Relaxed structures: P63/mmc MnTe(10-12) on Pmn21 Cu2MgSiS4(110)

3 cells of MnTe(10-12) on 2 of Cu2MgSiS4(110), with [10-1-1] along [1-10]; the film is strained by +1.7% and −0.2% in the plane and −0.4% along its normal. The learned potential PET-MAD placed the film on the substrate, for up to three pairs of terminations. DFT then relaxed up to 6 Å on each side of the interface, with the rest of the substrate held and the rest of the film rigid, and the same atoms of each slab alone.

The interface (32 Cu, 16 Mg, 60 Mn, 64 S, 16 Si and 60 Te atoms), relaxed in r2SCAN+rVV10:
248
Lattice="0 9.8552 0 -12.3078 0 0 0 0 57.6" pbc="T T F"
S -8.661 2.237 7.112
S -2.507 2.237 7.112
S -11.475 4.789 7.634
S -5.321 4.789 7.634
Mg -6.445 2.689 7.88
Mg -0.291 2.689 7.88
Cu -9.363 4.131 8.057
Cu -3.209 4.131 8.057
S -8.547 8.83 8.239
S -2.393 8.83 8.239
Si -9.212 0.908 8.693
Si -3.058 0.908 8.693
S -11.37 0.838 8.767
S -5.216 0.838 8.767
Cu -6.469 8.843 8.912
Cu -0.316 8.843 8.912
S -8.223 5.454 9.44
S -2.069 5.454 9.44
Si -12.23 5.375 9.527
Si -6.076 5.375 9.527
S -11.429 7.3 9.945
S -5.275 7.3 9.945
Cu -9.125 7.523 9.984
Cu -2.971 7.523 9.984
S -8.465 1.63 10.613
S -2.311 1.63 10.613
Cu -6.175 1.809 10.629
Cu -0.021 1.809 10.629
Mg -9.173 3.938 11.121
Mg -3.019 3.938 11.121
S -11.639 3.972 11.059
S -5.485 3.972 11.059
Mg -12.264 8.143 12.076
S -8.543 8.082 12.108
Mg -6.111 8.143 12.076
S -2.39 8.082 12.108
Cu -9.239 0.379 12.416
Cu -3.085 0.379 12.416
S -11.506 0.579 12.451
S -5.353 0.579 12.451
Cu -6.162 4.706 13.123
Cu -0.008 4.706 13.123
S -8.43 4.773 13.314
S -2.276 4.773 13.314
Si -9.184 6.746 13.649
Si -3.03 6.746 13.649
S -11.32 6.677 13.73
S -5.167 6.677 13.73
Si -12.261 1.226 14.345
Si -6.107 1.226 14.345
S -8.243 1.295 14.264
S -2.09 1.295 14.264
S -11.506 3.199 14.68
S -5.353 3.199 14.68
Cu -9.239 3.266 14.871
Cu -3.085 3.266 14.871
S -8.43 7.393 15.543
S -2.276 7.393 15.543
Cu -6.162 7.592 15.578
Cu -0.008 7.592 15.578
S -11.623 9.76 15.899
S -5.469 9.76 15.899
Mg -9.171 9.698 15.971
Mg -3.017 9.698 15.971
Mg -12.248 3.992 16.887
Mg -6.094 3.992 16.887
S -8.546 3.93 16.959
S -2.392 3.93 16.959
Cu -9.239 6.097 17.279
Cu -3.085 6.097 17.279
S -11.506 6.297 17.315
S -5.353 6.297 17.315
Cu -6.162 0.568 17.986
Cu -0.008 0.568 17.986
S -8.43 0.636 18.178
S -2.276 0.636 18.178
Si -9.184 2.609 18.513
Si -3.03 2.609 18.513
S -11.32 2.539 18.594
S -5.167 2.539 18.594
S -8.243 7.013 19.128
S -2.09 7.013 19.128
Si -12.261 6.944 19.209
Si -6.107 6.944 19.209
S -11.506 8.917 19.543
S -5.353 8.917 19.543
Cu -9.239 8.984 19.735
Cu -3.085 8.984 19.735
S -8.43 3.255 20.407
S -2.276 3.255 20.407
Cu -6.162 3.455 20.442
Cu -0.008 3.455 20.442
Mg -9.2 5.545 20.803
Mg -3.041 5.543 20.779
S -11.64 5.641 20.772
S -5.48 5.635 20.762
Mg -12.221 9.651 21.803
S -8.556 9.702 21.786
Mg -6.093 9.669 21.767
S -2.385 9.688 21.849
Cu -9.26 2.023 22.2
S -11.541 2.136 22.191
S -5.366 2.136 22.194
Cu -3.071 2.06 22.286
Cu -12.232 6.442 22.846
Cu -6.191 6.426 22.78
S -2.202 6.331 22.938
S -8.439 6.343 22.982
Si -9.106 8.328 23.329
Si -2.955 8.274 23.353
S -5.099 8.299 23.572
S -11.245 8.358 23.654
Si -12.188 2.997 24.048
Si -6.136 3.017 24.001
Cu -3.26 4.666 23.997
S -8.289 2.931 24.073
S -2.066 2.827 24.227
S -11.477 4.913 24.336
S -5.426 4.933 24.304
Cu -9.236 4.935 24.648
Cu -6.098 9.646 25.068
S -8.221 8.878 25.171
S -2.108 8.778 25.262
Cu -12.25 9.518 25.384
Mg -3.227 1.032 25.497
Mg -9.116 1.202 25.6
S -11.52 1.81 25.73
S -5.51 1.871 25.74
Te -8.556 5.716 27.217
Te -0.416 5.562 27.493
Te -4.395 5.698 27.497
Mn -2.346 7.576 27.821
Mn -0.153 2.805 27.899
Mn -4.582 2.96 27.939
Mn -6.437 7.532 27.898
Mn -10.727 7.338 27.985
Mn -8.49 3.13 28.243
Te -0.213 9.546 28.225
Te -4.382 9.692 28.186
Te -8.488 0.309 28.313
Te -2.36 2.951 29.706
Te -10.61 3.186 29.952
Te -6.411 3.246 29.979
Mn -2.346 0.123 30.24
Mn -4.349 5.245 30.248
Mn -0.404 5.158 30.244
Mn -10.556 0.205 30.268
Mn -6.411 0.27 30.267
Mn -8.528 5.271 30.315
Te -6.489 7.248 30.696
Te -10.541 7.196 30.754
Te -2.354 7.172 30.776
Te -8.499 0.502 32.319
Te -4.396 0.491 32.299
Te -0.303 0.487 32.291
Mn -10.556 2.498 32.708
Mn -6.454 2.498 32.708
Mn -2.351 2.498 32.708
Mn -8.505 7.426 32.708
Mn -4.403 7.426 32.708
Mn -0.3 7.426 32.708
Te -8.505 4.518 33.109
Te -4.403 4.518 33.109
Te -0.3 4.518 33.109
Te -10.556 7.671 34.712
Te -6.454 7.671 34.712
Te -2.351 7.671 34.712
Mn -10.556 4.763 35.113
Mn -6.454 4.763 35.113
Mn -2.351 4.763 35.113
Mn -8.505 9.691 35.113
Mn -4.403 9.691 35.113
Mn -0.3 9.691 35.113
Te -10.556 1.856 35.513
Te -6.454 1.856 35.513
Te -2.351 1.856 35.513
Te -8.505 5.009 37.116
Te -4.403 5.009 37.116
Te -0.3 5.009 37.116
Mn -8.505 2.102 37.517
Mn -4.403 2.102 37.517
Mn -0.3 2.102 37.517
Mn -10.556 7.029 37.517
Mn -6.454 7.029 37.517
Mn -2.351 7.029 37.517
Te -8.505 9.049 37.917
Te -4.403 9.049 37.917
Te -0.3 9.049 37.917
Te -10.556 2.347 39.52
Te -6.454 2.347 39.52
Te -2.351 2.347 39.52
Mn -8.505 4.367 39.921
Mn -4.403 4.367 39.921
Mn -0.3 4.367 39.921
Mn -10.556 9.295 39.921
Mn -6.454 9.295 39.921
Mn -2.351 9.295 39.921
Te -10.556 6.387 40.322
Te -6.454 6.387 40.322
Te -2.351 6.387 40.322
Te -8.505 9.54 41.924
Te -4.403 9.54 41.924
Te -0.3 9.54 41.924
Mn -10.556 1.705 42.325
Mn -6.454 1.705 42.325
Mn -2.351 1.705 42.325
Mn -8.505 6.633 42.325
Mn -4.403 6.633 42.325
Mn -0.3 6.633 42.325
Te -8.505 3.725 42.726
Te -4.403 3.725 42.726
Te -0.3 3.725 42.726
Te -10.556 6.878 44.329
Te -6.454 6.878 44.329
Te -2.351 6.878 44.329
Mn -10.556 3.971 44.729
Mn -6.454 3.971 44.729
Mn -2.351 3.971 44.729
Mn -8.505 8.898 44.729
Mn -4.403 8.898 44.729
Mn -0.3 8.898 44.729
Te -10.556 1.063 45.13
Te -6.454 1.063 45.13
Te -2.351 1.063 45.13
Te -8.503 4.222 46.802
Te -4.401 4.222 46.802
Te -0.298 4.222 46.802
Mn -8.503 1.387 47.338
Mn -4.401 1.387 47.338
Mn -0.298 1.387 47.338
Mn -10.556 6.173 47.354
Mn -6.453 6.173 47.354
Mn -2.351 6.173 47.354
Te -8.504 8.314 47.618
Te -4.402 8.314 47.618
Te -0.299 8.314 47.618
Te -10.556 1.639 49.53
Te -6.454 1.639 49.53
Te -2.351 1.639 49.53
Mn -10.559 8.63 49.485
Mn -6.456 8.63 49.485
Mn -2.353 8.63 49.485
Mn -8.503 3.974 49.655
Mn -4.401 3.974 49.655
Mn -0.298 3.974 49.655
Te -10.554 5.83 50.276
Te -6.451 5.83 50.276
Te -2.349 5.83 50.276

The strained slab of P63/mmc MnTe(10-12) alone (60 Mn and 60 Te atoms), relaxed in r2SCAN+rVV10:
120
Lattice="0 9.8552 0 -12.3078 0 0 0 0 38.4" pbc="T T F"
Te -8.511 5.688 7.866
Te -4.409 5.689 7.866
Te -0.306 5.686 7.866
Te -8.507 0.019 8.53
Te -4.404 0.02 8.531
Te -0.302 0.017 8.53
Mn -10.564 7.584 8.456
Mn -6.462 7.586 8.456
Mn -2.357 7.585 8.456
Mn -8.508 2.934 8.617
Mn -4.406 2.935 8.617
Mn -0.303 2.932 8.618
Te -10.559 3.172 10.41
Te -6.457 3.174 10.411
Te -2.354 3.173 10.41
Mn -10.558 0.213 10.609
Mn -6.455 0.215 10.609
Mn -2.353 0.214 10.609
Mn -8.51 5.294 10.666
Mn -4.408 5.295 10.666
Mn -0.305 5.293 10.666
Te -10.561 7.238 11.221
Te -6.458 7.239 11.221
Te -2.355 7.239 11.221
Te -8.509 0.537 12.743
Te -4.406 0.538 12.743
Te -0.303 0.537 12.743
Mn -10.56 2.572 13.211
Mn -6.458 2.572 13.211
Mn -2.355 2.572 13.211
Mn -8.509 7.5 13.211
Mn -4.406 7.5 13.211
Mn -0.304 7.5 13.211
Te -8.509 4.592 13.612
Te -4.406 4.592 13.612
Te -0.304 4.592 13.612
Te -10.56 7.745 15.215
Te -6.458 7.745 15.215
Te -2.355 7.745 15.215
Mn -10.56 4.838 15.616
Mn -6.458 4.838 15.616
Mn -2.355 4.838 15.616
Mn -8.509 9.765 15.616
Mn -4.406 9.765 15.616
Mn -0.304 9.765 15.616
Te -10.56 1.93 16.016
Te -6.458 1.93 16.016
Te -2.355 1.93 16.016
Te -8.509 5.083 17.619
Te -4.406 5.083 17.619
Te -0.304 5.083 17.619
Mn -8.509 2.175 18.02
Mn -4.406 2.175 18.02
Mn -0.304 2.175 18.02
Mn -10.56 7.103 18.02
Mn -6.458 7.103 18.02
Mn -2.355 7.103 18.02
Te -8.509 9.123 18.42
Te -4.406 9.123 18.42
Te -0.304 9.123 18.42
Te -10.56 2.421 20.023
Te -6.458 2.421 20.023
Te -2.355 2.421 20.023
Mn -8.509 4.441 20.424
Mn -4.406 4.441 20.424
Mn -0.304 4.441 20.424
Mn -10.56 9.369 20.424
Mn -6.458 9.369 20.424
Mn -2.355 9.369 20.424
Te -10.56 6.461 20.825
Te -6.458 6.461 20.825
Te -2.355 6.461 20.825
Te -8.509 9.614 22.427
Te -4.406 9.614 22.427
Te -0.304 9.614 22.427
Mn -10.56 1.779 22.828
Mn -6.458 1.779 22.828
Mn -2.355 1.779 22.828
Mn -8.509 6.707 22.828
Mn -4.406 6.707 22.828
Mn -0.304 6.707 22.828
Te -8.509 3.799 23.229
Te -4.406 3.799 23.229
Te -0.304 3.799 23.229
Te -10.56 6.952 24.831
Te -6.458 6.952 24.831
Te -2.355 6.952 24.831
Mn -10.56 4.045 25.232
Mn -6.458 4.045 25.232
Mn -2.355 4.045 25.232
Mn -8.509 8.972 25.232
Mn -4.406 8.972 25.232
Mn -0.304 8.972 25.232
Te -10.56 1.137 25.633
Te -6.458 1.137 25.633
Te -2.355 1.137 25.633
Te -8.507 4.296 27.305
Te -4.405 4.296 27.305
Te -0.302 4.296 27.305
Mn -8.507 1.461 27.841
Mn -4.405 1.461 27.841
Mn -0.302 1.461 27.841
Mn -10.56 6.247 27.856
Mn -6.457 6.247 27.856
Mn -2.355 6.247 27.856
Te -8.508 8.388 28.121
Te -4.405 8.388 28.121
Te -0.303 8.388 28.121
Te -10.56 1.713 30.033
Te -6.458 1.713 30.033
Te -2.355 1.713 30.033
Mn -10.562 8.704 29.988
Mn -6.46 8.704 29.988
Mn -2.357 8.704 29.988
Mn -8.507 4.048 30.158
Mn -4.404 4.048 30.158
Mn -0.302 4.048 30.158
Te -10.558 5.904 30.779
Te -6.455 5.904 30.779
Te -2.353 5.904 30.779
